Relaxed crystal structures

Lu17Al15O48 (P-1), relaxed in r2SCAN:
{"group": "P-1", "cell": {"a": 10.236, "b": 10.748, "c": 10.444, "alpha": 59.21, "beta": 60.62, "gamma": 90.02}, "sites": [["Lu", "1a", 0, 0, 0], ["Lu", "2i", 0.119, 0.905, 0.2576], ["Lu", "2i", 0.6074, 0.9061, 0.2532], ["Lu", "2i", 0.1185, 0.4064, 0.2505], ["Lu", "2i", 0.6184, 0.4089, 0.2474], ["Lu", "2i", 0.8799, 0.1582, 0.2542], ["Lu", "2i", 0.3841, 0.1577, 0.2519], ["Lu", "2i", 0.8795, 0.6476, 0.2577], ["Lu", "2i", 0.3866, 0.6588, 0.2457], ["Al", "1d", 0.5, 0, 0], ["Al", "1c", 0, 0.5, 0], ["Al", "1e", 0.5, 0.5, 0], ["Al", "1b", 0, 0, 0.5], ["Al", "1f", 0.5, 0, 0.5], ["Al", "1g", 0, 0.5, 0.5], ["Al", "1h", 0.5, 0.5, 0.5], ["Al", "2i", 0.2498, 0.2517, 0.004], ["Al", "2i", 0.7484, 0.2532, -0.0027], ["Al", "2i", 0.2548, 0.2547, 0.495], ["Al", "2i", 0.7504, 0.2521, 0.4988], ["O", "2i", 0.1759, 0.1103, 0.2541], ["O", "2i", 0.6748, 0.1081, 0.2491], ["O", "2i", 0.1764, 0.6041, 0.2531], ["O", "2i", 0.675, 0.6098, 0.2489], ["O", "2i", 0.8017, 0.8409, 0.272], ["O", "2i", 0.3293, 0.8595, 0.2508], ["O", "2i", 0.8262, 0.3614, 0.2505], ["O", "2i", 0.3277, 0.361, 0.2491], ["O", "2i", 0.0757, 0.1317, 0.0622], ["O", "2i", 0.57, 0.1262, 0.051], ["O", "2i", 0.0737, 0.6242, 0.0512], ["O", "2i", 0.5754, 0.6247, 0.0485], ["O", "2i", 0.1323, 0.859, 0.0663], ["O", "2i", 0.627, 0.8762, 0.0485], ["O", "2i", 0.1269, 0.3788, 0.0506], ["O", "2i", 0.6254, 0.3753, 0.0496], ["O", "2i", 0.8748, 0.9251, 0.4481], ["O", "2i", 0.3736, 0.924, 0.4511], ["O", "2i", 0.8756, 0.4232, 0.4506], ["O", "2i", 0.3804, 0.4322, 0.4403], ["O", "2i", 0.9253, 0.6752, 0.4488], ["O", "2i", 0.4246, 0.6739, 0.4512], ["O", "2i", 0.9251, 0.1756, 0.4508], ["O", "2i", 0.4305, 0.1769, 0.4423]]}

Lu17Al15O48 (P-1), relaxed in r2SCAN:
{"group": "P-1", "cell": {"a": 20.492, "b": 5.368, "c": 8.974, "alpha": 90.14, "beta": 55.15, "gamma": 89.97}, "sites": [["Lu", "1a", 0, 0, 0], ["Lu", "2i", 0.0602, 0.067, 0.2582], ["Lu", "2i", 0.3105, 0.0669, 0.2461], ["Lu", "2i", 0.5585, 0.064, 0.2498], ["Lu", "2i", 0.803, 0.0632, 0.253], ["Lu", "2i", 0.9364, 0.5566, 0.2646], ["Lu", "2i", 0.1957, 0.5671, 0.2437], ["Lu", "2i", 0.4422, 0.5652, 0.2499], ["Lu", "2i", 0.6897, 0.5634, 0.2534], ["Al", "1d", 0.5, 0, 0], ["Al", "1g", 0, 0.5, 0.5], ["Al", "1h", 0.5, 0.5, 0.5], ["Al", "2i", 0.2523, 0.003, -0.0026], ["Al", "2i", 0.1274, 0.5054, 0.0049], ["Al", "2i", 0.3767, 0.5014, -0.0022], ["Al", "2i", 0.1292, 0.0034, 0.4925], ["Al", "2i", 0.3766, 0.0021, 0.4969], ["Al", "2i", 0.2518, 0.5031, 0.4961], ["O", "2i", 0.09, 0.4674, 0.2553], ["O", "2i", 0.3392, 0.4715, 0.2468], ["O", "2i", 0.586, 0.4697, 0.2515], ["O", "2i", 0.8355, 0.4627, 0.2522], ["O", "2i", 0.9007, 0.9565, 0.2731], ["O", "2i", 0.1662, 0.9725, 0.2467], ["O", "2i", 0.4137, 0.9706, 0.2489], ["O", "2i", 0.6622, 0.969, 0.253], ["O", "2i", 0.0385, 0.3278, 0.0617], ["O", "2i", 0.2898, 0.3008, 0.0469], ["O", "2i", 0.5362, 0.299, 0.0524], ["O", "2i", 0.7825, 0.3005, 0.053], ["O", "2i", 0.0708, 0.7993, 0.0604], ["O", "2i", 0.3157, 0.8037, 0.046], ["O", "2i", 0.5617, 0.7992, 0.0521], ["O", "2i", 0.81, 0.7953, 0.0528], ["O", "2i", 0.9373, 0.2936, 0.4505], ["O", "2i", 0.1909, 0.3061, 0.4401], ["O", "2i", 0.4379, 0.3005, 0.4487], ["O", "2i", 0.686, 0.2976, 0.4516], ["O", "2i", 0.9619, 0.7996, 0.4503], ["O", "2i", 0.2163, 0.7983, 0.4401], ["O", "2i", 0.4633, 0.8004, 0.4485], ["O", "2i", 0.7113, 0.7967, 0.4525]]}

Lu17Al15O48 (P-1), relaxed in r2SCAN:
{"group": "P-1", "cell": {"a": 5.115, "b": 21.496, "c": 9.1, "alpha": 54.08, "beta": 89.97, "gamma": 90.05}, "sites": [["Lu", "1a", 0, 0, 0], ["Lu", "2i", 0.4813, 0.9496, 0.2664], ["Lu", "2i", 0.4856, 0.2074, 0.2447], ["Lu", "2i", 0.4833, 0.4539, 0.2489], ["Lu", "2i", 0.4865, 0.701, 0.2514], ["Lu", "2i", 0.0181, 0.0801, 0.2552], ["Lu", "2i", 0.0153, 0.3315, 0.2437], ["Lu", "2i", 0.0157, 0.5776, 0.251], ["Lu", "2i", 0.0215, 0.8218, 0.2592], ["Al", "1c", 0, 0.5, 0], ["Al", "1f", 0.5, 0, 0.5], ["Al", "1h", 0.5, 0.5, 0.5], ["Al", "2i", 0.0009, 0.252, -0.0032], ["Al", "2i", 0.4978, 0.1285, -0.0015], ["Al", "2i", 0.4999, 0.3766, -0.0023], ["Al", "2i", 0.0036, 0.1309, 0.4899], ["Al", "2i", -0.0015, 0.3769, 0.497], ["Al", "2i", 0.4953, 0.2535, 0.4951], ["O", "2i", 0.6076, 0.0537, 0.2523], ["O", "2i", 0.5981, 0.3081, 0.2459], ["O", "2i", 0.5968, 0.5547, 0.2509], ["O", "2i", 0.6067, 0.7992, 0.2567], ["O", "2i", 0.8859, 0.9186, 0.2748], ["O", "2i", 0.9029, 0.1826, 0.2463], ["O", "2i", 0.9011, 0.4314, 0.2482], ["O", "2i", 0.9051, 0.6785, 0.253], ["O", "2i", 0.2049, 0.068, 0.0602], ["O", "2i", 0.1987, 0.3149, 0.0458], ["O", "2i", 0.1994, 0.5613, 0.0522], ["O", "2i", 0.2002, 0.8095, 0.0537], ["O", "2i", 0.3311, 0.928, 0.0695], ["O", "2i", 0.3051, 0.1915, 0.0476], ["O", "2i", 0.3005, 0.4381, 0.0491], ["O", "2i", 0.2998, 0.6857, 0.0517], ["O", "2i", 0.1967, 0.9616, 0.4508], ["O", "2i", 0.2, 0.2181, 0.4365], ["O", "2i", 0.1988, 0.4629, 0.4491], ["O", "2i", 0.2034, 0.7097, 0.4536], ["O", "2i", 0.3021, 0.8338, 0.4575], ["O", "2i", 0.3054, 0.0902, 0.4423], ["O", "2i", 0.2969, 0.3401, 0.4442], ["O", "2i", 0.3013, 0.5864, 0.4508]]}

Lu17Al15O48 (P-1), relaxed in HSEsol:
{"group": "P-1", "cell": {"a": 5.084, "b": 21.363, "c": 9.036, "alpha": 54.04, "beta": 89.97, "gamma": 90.05}, "sites": [["Lu", "1a", 0, 0, 0], ["Lu", "2i", 0.481, 0.9496, 0.2669], ["Lu", "2i", 0.4856, 0.2076, 0.2446], ["Lu", "2i", 0.4833, 0.454, 0.249], ["Lu", "2i", 0.4864, 0.701, 0.2513], ["Lu", "2i", 0.0182, 0.0803, 0.2553], ["Lu", "2i", 0.0153, 0.3316, 0.2437], ["Lu", "2i", 0.0157, 0.5777, 0.251], ["Lu", "2i", 0.0215, 0.8218, 0.2594], ["Al", "1c", 0, 0.5, 0], ["Al", "1f", 0.5, 0, 0.5], ["Al", "1h", 0.5, 0.5, 0.5], ["Al", "2i", 0.0008, 0.252, -0.0032], ["Al", "2i", 0.498, 0.1285, -0.0016], ["Al", "2i", 0.4999, 0.3766, -0.0023], ["Al", "2i", 0.0036, 0.131, 0.4897], ["Al", "2i", -0.0015, 0.3769, 0.497], ["Al", "2i", 0.4953, 0.2535, 0.4951], ["O", "2i", 0.6068, 0.0538, 0.2523], ["O", "2i", 0.597, 0.3083, 0.2459], ["O", "2i", 0.5958, 0.5549, 0.2509], ["O", "2i", 0.6055, 0.7993, 0.2566], ["O", "2i", 0.8865, 0.9186, 0.2749], ["O", "2i", 0.9038, 0.1828, 0.2462], ["O", "2i", 0.9022, 0.4316, 0.2482], ["O", "2i", 0.9062, 0.6786, 0.253], ["O", "2i", 0.2051, 0.068, 0.0601], ["O", "2i", 0.1988, 0.315, 0.0454], ["O", "2i", 0.1994, 0.5614, 0.0518], ["O", "2i", 0.2002, 0.8096, 0.0533], ["O", "2i", 0.3307, 0.9279, 0.0697], ["O", "2i", 0.3051, 0.1916, 0.0473], ["O", "2i", 0.3004, 0.4382, 0.0486], ["O", "2i", 0.2997, 0.6857, 0.0512], ["O", "2i", 0.1965, 0.9614, 0.4514], ["O", "2i", 0.2001, 0.2181, 0.4368], ["O", "2i", 0.1989, 0.4628, 0.4495], ["O", "2i", 0.2036, 0.7094, 0.4543], ["O", "2i", 0.302, 0.8336, 0.4582], ["O", "2i", 0.3055, 0.0901, 0.4427], ["O", "2i", 0.2966, 0.34, 0.4446], ["O", "2i", 0.3011, 0.5863, 0.4513]]}

Lu17Al15O48 (R-3), relaxed in r2SCAN:
{"group": "R-3", "cell": {"a": 17.25, "c": 10.618}, "sites": [["Lu", "3a", 0, 0, 0], ["Lu", "3b", 0, 0, 0.5], ["Lu", "9e", 0.5, 0, 0], ["Lu", "18f", -0.004, 0.1245, 0.2453], ["Lu", "18f", 0.0013, 0.3773, 0.7457], ["Al", "9d", 0.5, 0, 0.5], ["Al", "18f", 0.8317, 0.0439, 0.4103], ["Al", "18f", 0.1645, 0.4574, 0.5858], ["O", "18f", 0.0958, 0.0977, 0.1253], ["O", "18f", 0.8457, 0.2855, 0.7571], ["O", "18f", 0.2831, 0.0272, 0.6211], ["O", "18f", 0.7797, 0.5899, 0.4958], ["O", "18f", 0.9952, 0.9003, 0.3699], ["O", "18f", 0.5737, 0.7259, 0.748], ["O", "18f", 0.1898, 0.4036, 0.9849], ["O", "18f", 0.2384, 0.9586, 0.8789]]}
